Relaxed crystal structures

Mn (P4132), relaxed in r2SCAN:
{"group": "P4_132", "cell": {"a": 6.585}, "sites": [["Mn", "8c", 0.0593, 0.0593, 0.0593], ["Mn", "12d", 0.125, 0.1975, 0.4475]]}

MnCoIrSi (C2), relaxed in r2SCAN:
{"group": "C2", "cell": {"a": 8.669, "b": 5.365, "c": 5.573, "beta": 129.08}, "sites": [["Mn", "4c", 0.0378, 0, 0.3086], ["Co", "4c", 0.2192, 0.2243, 0.1604], ["Ir", "4c", 0.0463, 0.5144, 0.2936], ["Si", "4c", 0.2453, 0.768, 0.2105]]}
